Relaxed structures: Pbca PdS2(001) on P63/mmc MoSe2(0001)

3 cells of PdS2(001) on 10 of MoSe2(0001), with [010] along [1-100]; the film is strained by +3.1% and +0.7% in the plane and −4.3% along its normal. The learned potential PET-MAD placed the film on the substrate, for up to three pairs of terminations. DFT then relaxed up to 6 Å on each side of the interface, with the rest of the substrate held and the rest of the film rigid, and the same atoms of each slab alone.

The interface (40 Mo, 36 Pd, 72 S and 80 Se atoms), relaxed in r2SCAN+rVV10:
228
Lattice="0 5.733 0 -16.5498 0 0 0 0 60.48" pbc="T T F"
Se -14.89 0.955 7.577
Se -11.58 0.955 7.577
Se -8.27 0.955 7.577
Se -4.96 0.955 7.577
Se -1.65 0.955 7.577
Se -16.545 3.822 7.577
Se -13.235 3.822 7.577
Se -9.925 3.822 7.577
Se -6.615 3.822 7.577
Se -3.305 3.822 7.577
Mo -16.547 1.91 9.232
Mo -13.237 1.91 9.232
Mo -9.927 1.91 9.232
Mo -6.617 1.91 9.232
Mo -3.307 1.91 9.232
Mo -14.892 4.777 9.232
Mo -11.582 4.777 9.232
Mo -8.272 4.777 9.232
Mo -4.962 4.777 9.232
Mo -1.652 4.777 9.232
Se -14.892 0.954 10.881
Se -11.582 0.954 10.881
Se -8.273 0.954 10.881
Se -4.963 0.954 10.881
Se -1.653 0.954 10.881
Se -16.547 3.821 10.881
Se -13.237 3.821 10.881
Se -9.928 3.821 10.881
Se -6.617 3.821 10.881
Se -3.308 3.821 10.881
Se -13.24 1.911 14.166
Se -9.93 1.911 14.166
Se -6.62 1.911 14.166
Se -3.31 1.911 14.166
Se 0 1.911 14.166
Se -14.895 4.777 14.166
Se -11.585 4.777 14.166
Se -8.275 4.777 14.166
Se -4.965 4.777 14.166
Se -1.655 4.777 14.166
Mo -14.895 0.956 15.825
Mo -11.585 0.956 15.825
Mo -8.275 0.956 15.825
Mo -4.965 0.956 15.825
Mo -1.655 0.956 15.825
Mo -13.24 3.822 15.825
Mo -9.93 3.822 15.825
Mo -6.62 3.822 15.825
Mo -3.31 3.822 15.825
Mo 0 3.822 15.825
Se -13.24 1.911 17.484
Se -9.93 1.911 17.484
Se -6.62 1.911 17.484
Se -3.31 1.911 17.484
Se 0 1.911 17.484
Se -14.895 4.777 17.484
Se -11.585 4.777 17.484
Se -8.275 4.777 17.484
Se -4.965 4.777 17.484
Se -1.655 4.777 17.484
Se -14.895 0.956 20.729
Se -11.585 0.956 20.729
Se -8.275 0.956 20.729
Se -4.965 0.956 20.729
Se -1.655 0.956 20.729
Se -13.24 3.822 20.729
Se -9.93 3.822 20.729
Se -6.62 3.822 20.729
Se -3.31 3.822 20.729
Se 0 3.822 20.729
Mo -13.24 1.911 22.388
Mo -9.93 1.911 22.388
Mo -6.62 1.911 22.388
Mo -3.31 1.911 22.388
Mo 0 1.911 22.388
Mo -14.895 4.777 22.388
Mo -11.585 4.777 22.388
Mo -8.275 4.777 22.388
Mo -4.965 4.777 22.388
Mo -1.655 4.777 22.388
Se -14.895 0.956 24.047
Se -11.585 0.956 24.047
Se -8.275 0.956 24.047
Se -4.965 0.956 24.047
Se -1.655 0.956 24.047
Se -13.24 3.822 24.047
Se -9.93 3.822 24.047
Se -6.62 3.822 24.047
Se -3.31 3.822 24.047
Se 0 3.822 24.047
Se -16.545 1.92 27.318
Se -13.238 1.924 27.32
Se -9.927 1.921 27.315
Se -6.616 1.926 27.322
Se -3.307 1.913 27.318
Se -14.893 4.79 27.322
Se -11.581 4.785 27.315
Se -8.271 4.794 27.32
Se -4.963 4.787 27.316
Se -1.651 4.78 27.318
Mo -14.894 0.969 28.977
Mo -11.58 0.962 28.972
Mo -8.274 0.974 28.978
Mo -4.963 0.96 28.976
Mo -1.647 0.96 28.974
Mo -16.545 3.827 28.977
Mo -13.236 3.837 28.977
Mo -9.926 3.829 28.973
Mo -6.614 3.839 28.977
Mo -3.312 3.825 28.973
Se -16.546 1.92 30.645
Se -13.232 1.925 30.623
Se -9.935 1.916 30.635
Se -6.614 1.936 30.633
Se -3.305 1.906 30.621
Se -14.895 4.798 30.637
Se -11.573 4.78 30.629
Se -8.275 4.798 30.625
Se -4.959 4.785 30.645
Se -1.657 4.774 30.62
S -12.581 0.291 33.702
S -7.045 0.283 33.689
S -1.526 0.323 33.722
S -8.617 3.145 33.69
S -14.158 3.164 33.698
S -3.116 3.189 33.724
Pd -9.211 0.932 34.276
Pd -14.732 0.954 34.315
Pd -3.695 0.962 34.316
Pd -11.987 3.805 34.28
Pd -6.467 3.81 34.302
Pd -0.952 3.832 34.326
S -11.387 1.592 34.835
S -9.807 4.451 34.826
S -5.878 1.593 34.85
S -0.356 1.619 34.885
S -15.321 4.471 34.866
S -4.295 4.482 34.877
S -14.153 1.645 37.33
S -8.638 1.645 37.327
S -3.121 1.645 37.33
S -12.562 4.511 37.327
S -7.048 4.511 37.329
S -1.53 4.511 37.33
Pd -11.978 1.001 37.906
Pd -6.463 1.002 37.905
Pd -0.945 1.002 37.905
Pd -14.738 3.868 37.904
Pd -9.222 3.868 37.907
Pd -3.706 3.868 37.905
S -15.324 0.356 38.492
S -9.807 0.356 38.492
S -4.291 0.356 38.492
S -11.393 3.222 38.492
S -5.876 3.222 38.492
S -0.36 3.222 38.492
S -12.571 0.36 40.948
S -7.054 0.36 40.948
S -1.537 0.36 40.948
S -14.15 3.225 40.95
S -8.633 3.225 40.95
S -3.116 3.225 40.95
Pd -14.74 1.001 41.525
Pd -9.224 1.001 41.525
Pd -3.707 1.001 41.525
Pd -11.979 3.869 41.524
Pd -6.462 3.869 41.524
Pd -0.946 3.869 41.524
S -11.396 1.645 42.1
S -5.879 1.645 42.1
S -0.362 1.645 42.1
S -15.325 4.51 42.102
S -9.808 4.51 42.102
S -4.291 4.51 42.102
S -14.15 1.64 44.558
S -8.633 1.64 44.558
S -3.117 1.64 44.558
S -12.567 4.507 44.558
S -7.051 4.507 44.558
S -1.534 4.507 44.558
Pd -11.979 0.997 45.133
Pd -6.462 0.997 45.133
Pd -0.945 0.997 45.133
Pd -14.738 3.866 45.133
Pd -9.222 3.866 45.133
Pd -3.705 3.866 45.133
S -15.324 0.356 45.71
S -9.807 0.356 45.71
S -4.291 0.356 45.71
S -11.393 3.222 45.71
S -5.876 3.222 45.71
S -0.36 3.222 45.71
S -12.571 0.36 48.166
S -7.054 0.36 48.166
S -1.537 0.36 48.166
S -14.15 3.225 48.168
S -8.633 3.225 48.168
S -3.116 3.225 48.168
Pd -14.74 1.001 48.743
Pd -9.224 1.001 48.743
Pd -3.707 1.001 48.743
Pd -11.979 3.869 48.742
Pd -6.462 3.869 48.742
Pd -0.946 3.869 48.742
S -11.396 1.647 49.314
S -5.88 1.647 49.314
S -0.363 1.647 49.314
S -15.322 4.513 49.315
S -9.806 4.513 49.315
S -4.289 4.513 49.315
S -14.151 1.632 51.771
S -8.634 1.632 51.771
S -3.118 1.632 51.771
S -12.563 4.498 51.772
S -7.047 4.498 51.772
S -1.53 4.498 51.772
Pd -11.969 0.988 52.305
Pd -6.452 0.988 52.305
Pd -0.936 0.988 52.305
Pd -14.748 3.857 52.301
Pd -9.231 3.857 52.301
Pd -3.715 3.857 52.301
S -15.323 0.338 52.924
S -9.806 0.338 52.924
S -4.29 0.338 52.924
S -11.392 3.204 52.925
S -5.875 3.204 52.925
S -0.359 3.204 52.925

The strained slab of Pbca PdS2(001) alone (36 Pd and 72 S atoms), relaxed in r2SCAN+rVV10:
108
Lattice="0 5.733 0 -16.5498 0 0 0 0 33.6" pbc="T T F"
S -12.568 0.35 7.172
S -7.051 0.35 7.172
S -1.535 0.35 7.172
S -14.147 3.217 7.172
S -8.63 3.217 7.172
S -3.114 3.217 7.172
Pd -14.724 1.005 7.799
Pd -9.207 1.005 7.799
Pd -3.691 1.005 7.799
Pd -11.991 3.871 7.8
Pd -6.474 3.871 7.8
Pd -0.958 3.871 7.8
S -11.394 1.649 8.334
S -5.877 1.649 8.334
S -0.361 1.649 8.334
S -15.321 4.516 8.334
S -9.804 4.516 8.334
S -4.288 4.516 8.334
S -14.153 1.657 10.803
S -8.637 1.657 10.803
S -3.12 1.657 10.803
S -12.563 4.524 10.802
S -7.047 4.524 10.802
S -1.53 4.524 10.802
Pd -11.979 1.013 11.379
Pd -6.462 1.013 11.379
Pd -0.946 1.013 11.379
Pd -14.738 3.88 11.378
Pd -9.222 3.88 11.378
Pd -3.705 3.88 11.378
S -15.324 0.368 11.963
S -9.807 0.368 11.963
S -4.291 0.368 11.963
S -11.393 3.235 11.962
S -5.876 3.235 11.962
S -0.36 3.235 11.962
S -12.57 0.372 14.418
S -7.054 0.372 14.418
S -1.537 0.372 14.418
S -14.149 3.238 14.42
S -8.633 3.238 14.42
S -3.116 3.238 14.42
Pd -14.74 1.013 14.995
Pd -9.223 1.013 14.995
Pd -3.707 1.013 14.995
Pd -11.979 3.881 14.994
Pd -6.462 3.881 14.994
Pd -0.945 3.881 14.994
S -11.396 1.657 15.57
S -5.879 1.657 15.57
S -0.362 1.657 15.57
S -15.324 4.522 15.572
S -9.808 4.522 15.572
S -4.291 4.522 15.572
S -14.15 1.652 18.028
S -8.633 1.652 18.028
S -3.117 1.652 18.028
S -12.567 4.52 18.028
S -7.051 4.52 18.028
S -1.534 4.52 18.028
Pd -11.978 1.01 18.603
Pd -6.462 1.01 18.603
Pd -0.945 1.01 18.603
Pd -14.738 3.878 18.603
Pd -9.222 3.878 18.603
Pd -3.705 3.878 18.603
S -15.324 0.368 19.181
S -9.807 0.368 19.181
S -4.291 0.368 19.181
S -11.393 3.235 19.18
S -5.876 3.235 19.18
S -0.36 3.235 19.18
S -12.57 0.372 21.636
S -7.054 0.372 21.636
S -1.537 0.372 21.636
S -14.149 3.238 21.639
S -8.633 3.238 21.639
S -3.116 3.238 21.639
Pd -14.74 1.013 22.213
Pd -9.223 1.013 22.213
Pd -3.707 1.013 22.213
Pd -11.979 3.881 22.212
Pd -6.462 3.881 22.212
Pd -0.945 3.881 22.212
S -11.396 1.659 22.784
S -5.88 1.659 22.784
S -0.363 1.659 22.784
S -15.322 4.525 22.786
S -9.806 4.525 22.786
S -4.289 4.525 22.786
S -14.151 1.644 25.241
S -8.634 1.644 25.241
S -3.118 1.644 25.241
S -12.563 4.511 25.242
S -7.046 4.511 25.242
S -1.53 4.511 25.242
Pd -11.969 1 25.775
Pd -6.452 1 25.775
Pd -0.936 1 25.775
Pd -14.748 3.869 25.771
Pd -9.231 3.869 25.771
Pd -3.714 3.869 25.771
S -15.322 0.35 26.394
S -9.806 0.35 26.394
S -4.289 0.35 26.394
S -11.392 3.216 26.395
S -5.875 3.216 26.395
S -0.359 3.216 26.395
